Relaxed surfaces of ZnLa2O4 (Cmce)

Miller indices refer to the conventional cell with roughly a = 5.5 Å, b = 12.6 Å, c = 5.6 Å. A slab's termination, or an adsorbate's site, needn't be the most stable one. Unless it was free, the lattice is the bulk crystal's, which may come from another functional.

A (001) slab (8 La, 16 O and 4 Zn atoms), relaxed in r2SCAN:
28
Lattice="5.5007 0 0 -2.7503 6.2971 0 0 0 26.984" pbc="T T F"
O 4.436 0.001 8.192
Zn 2.828 0.018 9.24
La -0.192 1.77 9.461
La 2.55 4.526 9.454
O 2.854 2.233 9.626
O 0.113 4.056 9.635
O -1.543 6.293 10.283
O 3.983 0.005 10.935
La 2.732 1.762 12.093
O -0.03 2.218 12.109
O 2.719 4.08 12.099
La -0.018 4.538 12.084
Zn 2.75 6.293 12.117
O -1.219 6.296 13.257
O 1.531 6.296 13.727
La -0.018 1.762 14.891
O 2.72 2.218 14.875
O -0.031 4.08 14.885
La 2.732 4.538 14.9
Zn 0 6.293 14.867
O 1.232 0.005 16.049
O 1.207 6.293 16.701
O 2.863 4.056 17.349
O 0.104 2.233 17.358
La 2.558 1.77 17.523
La -0.201 4.526 17.53
Zn 0.078 0.018 17.744
O 1.686 0.001 18.792

A (001) slab (8 La, 16 O and 4 Zn atoms), relaxed in r2SCAN with the first 9 atoms held:
28
Lattice="5.5007 0 0 -2.7503 6.2971 0 0 0 26.9013" pbc="T T F"
O -1.375 6.089 12.074
O 1.375 6.089 12.074
O 2.75 2.295 13.11
La 0 1.735 13.409
Zn 2.75 0 13.492
La 2.75 4.562 13.575
O 0 4.003 13.874
O 1.375 0.208 14.91
O 4.126 0.208 14.91
Zn 0 6.256 7.912
O 0 4.33 8.107
La 2.75 4.833 8.151
O 1.361 0.139 9.251
O 4.14 0.139 9.251
O 2.75 3.885 10.105
La 0 4.517 10.562
Zn 0 0.284 10.689
La 2.75 1.674 10.845
O 0 2.284 11.074
O 2.75 4.074 15.807
Zn 2.75 6.084 16.282
La 0 4.681 16.362
La 2.75 1.868 16.829
O 0 2.474 17.098
O -1.387 6.171 17.65
O 1.387 6.171 17.65
La 0 1.229 18.93
O 2.75 2.057 18.941

A (100) slab (16 La, 32 O and 8 Zn atoms), relaxed in r2SCAN with the first 24 atoms held:
56
Lattice="5.672 0 0 0 12.5943 0 0 0 26.6413" pbc="T T F"
Zn 0 0 11.946
La 2.919 1.735 11.946
O 5.29 2.295 11.946
O 2.454 4.003 11.946
La 0.083 4.562 11.946
Zn 2.836 6.297 11.946
La 5.589 8.032 11.946
O 3.218 8.592 11.946
O 0.382 10.3 11.946
La 2.753 10.86 11.946
O 1.418 0.208 13.321
O 4.254 6.089 13.321
O 1.418 6.505 13.321
O 4.254 12.386 13.321
Zn 2.836 0 14.696
La 5.589 1.735 14.696
O 3.218 2.295 14.696
O 0.382 4.003 14.696
La 2.753 4.562 14.696
Zn 0 6.297 14.696
La 2.919 8.032 14.696
O 5.29 8.592 14.696
O 2.454 10.3 14.696
La 0.083 10.86 14.696
O 3.822 6.238 8.077
O 4.686 12.535 8.077
Zn 5.48 6.086 9.101
Zn 3.028 12.383 9.101
La 5.471 1.778 9.297
O 0.339 4.1 9.328
La 2.745 4.539 9.328
La 3.037 8.075 9.297
O 2.497 10.398 9.328
La 0.091 10.836 9.328
O 3.243 2.326 9.563
O 5.265 8.623 9.563
O 1.394 0.193 10.281
O 1.442 6.49 10.281
O 4.287 6.07 10.699
O 4.221 12.367 10.699
O 1.385 0.227 15.942
O 1.451 6.525 15.942
O 4.278 6.105 16.36
O 4.23 12.402 16.36
O 2.429 3.971 17.079
O 0.407 10.268 17.079
La 2.927 1.759 17.314
O 5.333 2.197 17.314
La 0.201 4.519 17.344
La 5.581 8.056 17.314
O 3.175 8.494 17.314
La 2.635 10.816 17.344
Zn 0.192 0.212 17.541
Zn 2.644 6.509 17.541
O 1.85 0.059 18.564
O 0.986 6.356 18.564

A (110) slab (24 La, 48 O and 12 Zn atoms), relaxed in r2SCAN with the first 34 atoms held:
84
Lattice="6.8716 0 0 0 11.344 0 0 0 30.7626" pbc="T T F"
La 3.08 2.919 12.167
La 3.08 8.591 12.167
Zn 4.67 0 12.861
Zn 4.67 5.672 12.861
La 6.26 2.753 13.555
La 6.26 8.425 13.555
O 6.773 0.382 13.779
O 6.773 6.054 13.779
O 3.929 1.418 14.038
O 3.929 7.09 14.038
O 4.31 4.254 14.204
O 4.31 9.926 14.204
O 1.466 3.218 14.463
O 1.466 8.89 14.463
La 1.979 5.589 14.687
La 1.979 11.261 14.687
Zn 3.569 2.836 15.381
Zn 3.569 8.508 15.381
La 5.159 0.083 16.076
La 5.159 5.755 16.076
O 5.672 2.454 16.3
O 5.672 8.126 16.3
O 2.828 1.418 16.558
O 2.828 7.09 16.558
O 3.209 4.254 16.725
O 3.209 9.926 16.725
O 0.366 5.29 16.983
O 0.366 10.962 16.983
La 0.879 2.919 17.207
La 0.879 8.591 17.207
Zn 2.468 0 17.902
Zn 2.468 5.672 17.902
La 4.058 2.753 18.596
La 4.058 8.425 18.596
Zn 0.339 0.121 8.151
O 2.044 0.811 8.458
O 5.823 1.177 8.814
La 1.511 3.188 8.806
La 1.401 8.018 8.83
O 6.208 7.069 9.047
O 2.155 5.759 9.091
O 6.871 9.882 9.1
O 6.42 4.229 9.156
O 3.488 9.047 9.612
La 3.904 0.059 9.676
La 4.401 5.554 9.691
O 3.555 3.168 9.773
Zn 5.458 8.585 10.034
Zn 5.554 2.758 10.074
O 1.002 2.495 11.129
La 0.494 5.673 11.146
La 0.368 0.095 11.151
O 1.071 8.012 11.275
O 5.117 1.395 11.493
O 4.971 7.11 11.49
O 5.432 9.911 11.61
O 5.401 4.234 11.693
O 2.555 11.073 11.918
O 2.496 5.243 12.188
O 4.642 0.429 18.574
O 4.583 5.943 18.844
O 1.737 1.438 19.069
O 1.706 7.105 19.152
O 2.021 4.277 19.269
O 2.167 9.906 19.273
O 6.067 9.004 19.488
La 6.644 -0.001 19.617
O 6.136 3.177 19.634
La 6.77 5.577 19.611
Zn 1.584 2.914 20.688
Zn 1.68 8.431 20.729
O 3.583 2.504 20.989
La 2.737 0.118 21.071
La 3.235 5.613 21.086
O 3.65 7.969 21.15
O 0.719 1.443 21.607
O 0.268 7.134 21.662
O 0.93 9.947 21.716
O 4.983 11.257 21.672
O 1.315 4.495 21.949
La 5.737 8.998 21.932
La 5.627 2.484 21.956
O 5.094 4.861 22.305
Zn 6.799 5.551 22.612

A (131) slab (16 La, 32 O and 8 Zn atoms), relaxed in r2SCAN with the first 22 atoms held:
56
Lattice="7.9012 0 0 -2.157 8.6451 0 0 0 27.2649" pbc="T T F"
La 5.685 5.361 11.903
La 1.853 5.282 11.987
O 1.854 2.554 12.052
Zn -0.121 2.705 12.194
Zn 3.829 2.705 12.194
O 5.805 2.857 12.337
La 5.806 0.129 12.402
La 1.974 0.05 12.486
O 1.519 7.156 13.305
O -0.061 1.201 13.49
O 3.555 4.559 13.573
O 6.019 6.791 13.692
O 3.89 1.504 13.775
O 0.153 4.195 13.96
La 1.855 2.656 14.779
La 5.925 2.577 14.863
O 3.769 8.494 14.928
Zn 0 0 15.071
Zn 3.951 0 15.071
O 1.975 0.151 15.213
La -0.18 6.068 15.278
La 3.889 5.989 15.362
O 3.626 7.47 8.291
O 1.632 0.685 8.521
O 4.109 1.983 8.453
La 1.613 8.336 8.937
O 1.716 5.341 9.21
O 5.812 5.373 9.177
La 5.67 7.963 9.158
Zn 3.662 5.761 9.305
La 2.081 2.735 9.467
Zn -0.167 5.524 9.482
La 5.742 2.831 9.665
O 7.166 1.049 10.519
O 3.825 3.997 10.561
O -0.136 4.089 10.797
O -0.429 7.099 10.758
O 3.924 0.794 10.985
O 3.879 6.754 11.18
O 5.694 4.596 16.085
O -0.094 1.912 16.28
O 2.101 4.251 16.507
O 1.809 7.262 16.467
O 4.565 1.656 16.746
O 5.748 7.353 16.704
La 3.832 8.52 17.6
Zn 1.839 5.827 17.783
La -0.408 8.616 17.798
Zn 5.911 5.59 17.96
La 3.903 3.388 18.107
O -0.043 6.01 18.055
O 3.761 5.978 18.088
La 0.06 3.015 18.328
O 2.198 2.02 18.743
O 7.622 0.722 18.812
O 5.948 3.88 18.974

A (111) slab (12 La, 24 O and 6 Zn atoms), relaxed in r2SCAN with the first 18 atoms held:
42
Lattice="6.8716 0 0 -2.2016 7.5883 0 0 0 26.5733" pbc="T T F"
O 2.567 6.692 11.217
O 6.131 1.842 11.588
Zn 0 0 11.65
Zn -1.101 3.794 11.65
O -1.461 5.746 11.712
O 2.103 0.896 12.083
O 1.002 4.119 12.59
La 3.08 5.069 12.96
La 4.181 1.151 13.07
O 5.03 3.516 13.472
O 4.31 7.421 13.596
La 0.489 2.197 13.998
La -0.612 5.868 14.108
O 1.466 6.818 14.478
O 2.567 2.453 14.985
Zn 4.67 3.349 15.418
O 3.929 5.19 15.356
Zn 3.569 7.143 15.418
O 0.4 2.215 7.9
O -0.683 6.035 7.928
Zn 1.34 0.449 7.968
Zn 0.298 4.256 7.958
O 1.925 4.787 8.962
O 3.029 0.942 9.056
La 5.305 1.685 9.322
La 4.121 5.374 9.411
O 0.147 0.079 9.616
O -0.762 3.919 9.661
La 0.496 6.41 10.216
La 1.656 2.586 10.32
O 3.662 3.463 10.923
O 5.283 1.473 15.469
O -0.09 4.048 15.777
O -1.188 7.516 16.01
La 3.015 0.729 16.737
La 1.968 4.425 16.866
La -1.603 5.604 17.539
La 6.283 1.737 17.599
O 4.484 3.341 17.561
O 3.353 7.101 17.582
O 1.539 2.33 17.846
O 0.537 6.066 17.812
